Relaxed structures: Pm-3m TbMg(110) on P42/nmc ZrO2(101)

6 cells of TbMg(110) on 5 of ZrO2(101), with [1-11] along [10-1]; the film is strained by −3.1% and −3.6% in the plane and +1.4% along its normal. The learned potential PET-MAD placed the film on the substrate, for up to three pairs of terminations. DFT then relaxed up to 6 Å on each side of the interface, with the rest of the substrate held and the rest of the film rigid, and the same atoms of each slab alone.

The interface (30 Mg, 140 O, 30 Tb and 70 Zr atoms), relaxed in r2SCAN+rVV10:
270
Lattice="0 6.3232 0 -17.9792 0 0 0 0 46.08" pbc="T T F"
O -16.201 5.756 6.853
O -12.605 5.756 6.853
O -9.009 5.756 6.853
O -5.413 5.756 6.853
O -1.818 5.756 6.853
O -17.977 2.259 7.068
O -14.381 2.259 7.068
O -10.785 2.259 7.068
O -7.19 2.259 7.068
O -3.594 2.259 7.068
Zr -16.186 1.315 7.682
Zr -12.59 1.315 7.682
Zr -8.994 1.315 7.682
Zr -5.399 1.315 7.682
Zr -1.803 1.315 7.682
Zr -17.96 4.576 7.799
Zr -14.365 4.576 7.799
Zr -10.769 4.576 7.799
Zr -7.173 4.576 7.799
Zr -3.577 4.576 7.799
O -16.174 3.701 8.371
O -12.579 3.701 8.371
O -8.983 3.701 8.371
O -5.387 3.701 8.371
O -1.791 3.701 8.371
O -14.392 0.112 8.63
O -10.796 0.112 8.63
O -7.2 0.112 8.63
O -3.604 0.112 8.63
O -0.009 0.112 8.63
O -16.186 1.537 9.767
O -12.59 1.537 9.767
O -8.995 1.537 9.767
O -5.399 1.537 9.767
O -1.803 1.537 9.767
O -17.974 4.298 10.034
O -14.379 4.298 10.034
O -10.783 4.298 10.034
O -7.187 4.298 10.034
O -3.591 4.298 10.034
Zr -16.18 3.415 10.627
Zr -12.584 3.415 10.627
Zr -8.988 3.415 10.627
Zr -5.392 3.415 10.627
Zr -1.796 3.415 10.627
Zr -14.382 0.289 10.681
Zr -10.786 0.289 10.681
Zr -7.19 0.289 10.681
Zr -3.594 0.289 10.681
Zr 0.002 0.289 10.681
O -16.18 5.743 11.253
O -12.584 5.743 11.253
O -8.988 5.743 11.253
O -5.393 5.743 11.253
O -1.797 5.743 11.253
O -14.384 2.171 11.533
O -10.789 2.171 11.533
O -7.193 2.171 11.533
O -3.597 2.171 11.533
O -0.001 2.171 11.533
O -16.181 3.611 12.716
O -12.585 3.611 12.716
O -8.99 3.611 12.716
O -5.394 3.611 12.716
O -1.798 3.611 12.716
O -14.383 0.022 13.011
O -10.787 0.022 13.011
O -7.192 0.022 13.011
O -3.596 0.022 13.011
O 0 0.022 13.011
Zr -14.383 2.328 13.603
Zr -10.787 2.328 13.603
Zr -7.192 2.328 13.603
Zr -3.596 2.328 13.603
Zr 0 2.328 13.603
Zr -16.181 5.489 13.603
Zr -12.585 5.489 13.603
Zr -8.99 5.489 13.603
Zr -5.394 5.489 13.603
Zr -1.798 5.489 13.603
O -16.181 1.471 14.195
O -12.585 1.471 14.195
O -8.99 1.471 14.195
O -5.394 1.471 14.195
O -1.798 1.471 14.195
O -14.383 4.206 14.49
O -10.787 4.206 14.49
O -7.192 4.206 14.49
O -3.596 4.206 14.49
O 0 4.206 14.49
O -16.181 5.655 15.674
O -12.585 5.655 15.674
O -8.99 5.655 15.674
O -5.394 5.655 15.674
O -1.798 5.655 15.674
O -14.383 2.067 15.969
O -10.787 2.067 15.969
O -7.192 2.067 15.969
O -3.596 2.067 15.969
O 0 2.067 15.969
Zr -16.181 1.211 16.561
Zr -12.585 1.211 16.561
Zr -8.99 1.211 16.561
Zr -5.394 1.211 16.561
Zr -1.798 1.211 16.561
Zr -14.383 4.372 16.561
Zr -10.787 4.372 16.561
Zr -7.192 4.372 16.561
Zr -3.596 4.372 16.561
Zr 0 4.372 16.561
O -16.181 3.516 17.153
O -12.585 3.516 17.153
O -8.99 3.516 17.153
O -5.394 3.516 17.153
O -1.798 3.516 17.153
O -14.383 6.251 17.448
O -10.787 6.251 17.448
O -7.192 6.251 17.448
O -3.596 6.251 17.448
O 0 6.251 17.448
O -16.181 1.377 18.632
O -12.585 1.377 18.632
O -8.99 1.377 18.632
O -5.394 1.377 18.632
O -1.798 1.377 18.632
O -14.383 4.112 18.927
O -10.787 4.112 18.927
O -7.192 4.112 18.927
O -3.596 4.112 18.927
O 0 4.112 18.927
Zr -14.383 0.094 19.519
Zr -10.787 0.094 19.519
Zr -7.192 0.094 19.519
Zr -3.596 0.094 19.519
Zr 0 0.094 19.519
Zr -16.181 3.256 19.519
Zr -12.585 3.256 19.519
Zr -8.99 3.256 19.519
Zr -5.394 3.256 19.519
Zr -1.798 3.256 19.519
O -16.181 5.561 20.111
O -12.585 5.561 20.111
O -8.99 5.561 20.111
O -5.394 5.561 20.111
O -1.798 5.561 20.111
O -14.383 1.973 20.406
O -10.787 1.973 20.406
O -7.192 1.973 20.406
O -3.596 1.973 20.406
O 0 1.973 20.406
O -16.123 3.386 21.583
O -12.621 3.433 21.593
O -9.058 3.436 21.567
O -5.38 3.432 21.61
O -1.867 3.474 21.594
O -17.899 6.139 21.883
O -14.391 6.117 21.896
O -3.62 6.135 21.861
O -10.824 6.197 21.931
O -7.182 6.178 21.92
Zr -14.403 2.15 22.416
Zr -17.937 2.069 22.464
Zr -10.815 2.118 22.462
Zr -7.134 2.082 22.464
Zr -3.526 2.237 22.479
Zr -16.164 5.25 22.462
Zr -8.99 5.303 22.509
Zr -1.82 5.368 22.489
Zr -12.579 5.305 22.568
Zr -5.382 5.313 22.551
O -1.734 1.227 22.828
O -8.992 1.27 23.035
O -12.685 1.307 23.12
O -5.305 1.293 23.101
O -16.129 1.281 23.242
O -17.939 3.965 23.264
O -7.289 3.995 23.263
O -10.801 4.055 23.286
O -14.35 3.936 23.47
O -3.675 4.133 23.451
O -16.232 5.324 24.584
O -1.611 5.449 24.557
O -3.276 1.957 24.705
O -12.514 5.515 24.683
O -9.021 5.485 24.71
O -5.743 5.527 24.676
O -7.176 1.831 24.809
O -10.842 1.85 24.758
O -0.014 2.037 25.006
Zr -10.855 4.016 25.331
Zr -7.166 3.987 25.318
Zr -0.011 4.233 25.29
Zr -5.067 1.048 25.416
Zr -9.032 1.177 25.356
Zr -12.978 1.163 25.476
Zr -16.425 0.834 25.593
Zr -3.465 4.057 25.587
Zr -14.44 4.298 25.556
Zr -1.759 1.02 25.828
O -14.893 2.209 25.754
O -5.334 3.15 25.849
O -12.65 3.213 25.856
O -9.04 3.216 26.022
O -3.496 6.051 26.185
O -1.617 3.605 26.536
O -0.078 6.058 26.484
O -14.382 6.171 26.473
O -16.295 4.099 26.894
O -7.101 4.449 27.319
O -11.033 4.673 27.285
Mg -12.183 3.127 28.077
Tb -5.752 2.853 28.171
Mg -6.475 6.109 28.213
Tb -15.229 2.403 28.25
Mg -2.701 2.941 28.328
Tb -9.094 4.278 28.257
Mg -15.123 5.514 28.321
Tb -0.026 4.438 28.392
Tb -12.022 6.288 28.413
Tb -3.4 6.275 28.454
Mg -0.119 1.14 28.563
Mg -9.045 1.169 28.677
Mg -13.604 1.181 31.031
Tb -13.598 4.332 30.971
Tb -16.5 0.057 31.137
Mg -4.654 1.256 31.094
Mg -16.588 3.231 31.087
Mg -7.561 3.172 31.055
Tb -4.508 4.365 31.085
Mg -1.509 5.388 31.086
Mg -10.551 5.451 31.117
Tb -7.575 0.029 31.247
Tb -1.591 2.205 31.197
Tb -10.621 2.29 31.157
Tb -12.083 0.106 33.833
Tb -3.093 0.106 33.833
Mg -9.086 1.16 33.833
Mg -0.097 1.16 33.833
Tb -15.079 2.214 33.833
Tb -6.09 2.214 33.833
Mg -12.083 3.267 33.833
Mg -3.093 3.267 33.833
Tb -9.086 4.321 33.833
Tb -0.097 4.321 33.833
Mg -15.079 5.375 33.833
Mg -6.09 5.375 33.833
Mg -13.582 1.162 36.494
Mg -4.592 1.162 36.494
Mg -16.578 3.269 36.494
Mg -7.589 3.269 36.494
Mg -10.585 5.377 36.494
Mg -1.595 5.377 36.494
Tb -16.583 0.105 36.596
Tb -7.593 0.105 36.596
Tb -10.589 2.213 36.596
Tb -1.6 2.213 36.596
Tb -13.586 4.321 36.596
Tb -4.596 4.321 36.596
Tb -12.087 0.106 39.144
Tb -3.097 0.106 39.144
Tb -15.084 2.214 39.144
Tb -6.094 2.214 39.144
Tb -9.09 4.322 39.144
Tb -0.101 4.322 39.144
Mg -9.091 1.161 39.311
Mg -0.101 1.161 39.311
Mg -12.087 3.269 39.311
Mg -3.098 3.269 39.311
Mg -15.084 5.377 39.311
Mg -6.094 5.377 39.311

The strained slab of Pm-3m TbMg(110) alone (30 Mg and 30 Tb atoms), relaxed in r2SCAN+rVV10:
60
Lattice="0 6.3232 0 -17.9792 0 0 0 0 24" pbc="T T F"
Mg -9.099 1.181 6.461
Mg -0.109 1.181 6.461
Mg -12.095 3.289 6.461
Mg -3.106 3.289 6.461
Mg -15.092 5.397 6.461
Mg -6.102 5.397 6.461
Tb -12.095 0.127 6.766
Tb -3.105 0.127 6.766
Tb -15.091 2.235 6.766
Tb -6.102 2.235 6.766
Tb -9.098 4.343 6.766
Tb -0.109 4.343 6.766
Tb -16.59 0.128 9.224
Tb -7.6 0.128 9.224
Tb -10.597 2.236 9.224
Tb -1.607 2.236 9.224
Tb -13.593 4.344 9.224
Tb -4.604 4.344 9.224
Mg -13.593 1.182 9.382
Mg -4.603 1.182 9.382
Mg -16.59 3.289 9.382
Mg -7.6 3.289 9.382
Mg -10.597 5.397 9.382
Mg -1.607 5.397 9.382
Tb -12.094 0.128 12.007
Tb -3.104 0.128 12.007
Mg -9.097 1.182 12.007
Mg -0.108 1.182 12.007
Tb -15.09 2.236 12.007
Tb -6.101 2.236 12.007
Mg -12.094 3.289 12.007
Mg -3.104 3.289 12.007
Tb -9.097 4.343 12.007
Tb -0.108 4.343 12.007
Mg -15.09 5.397 12.007
Mg -6.101 5.397 12.007
Mg -13.593 1.184 14.667
Mg -4.603 1.184 14.667
Mg -16.589 3.291 14.667
Mg -7.6 3.291 14.667
Mg -10.596 5.399 14.667
Mg -1.607 5.399 14.667
Tb -16.594 0.127 14.769
Tb -7.604 0.127 14.769
Tb -10.601 2.235 14.769
Tb -1.611 2.235 14.769
Tb -13.597 4.342 14.769
Tb -4.608 4.342 14.769
Tb -12.098 0.128 17.317
Tb -3.108 0.128 17.317
Tb -15.095 2.236 17.317
Tb -6.105 2.236 17.317
Tb -9.101 4.344 17.317
Tb -0.112 4.344 17.317
Mg -9.102 1.183 17.485
Mg -0.112 1.183 17.485
Mg -12.099 3.291 17.485
Mg -3.109 3.291 17.485
Mg -15.095 5.399 17.485
Mg -6.106 5.399 17.485
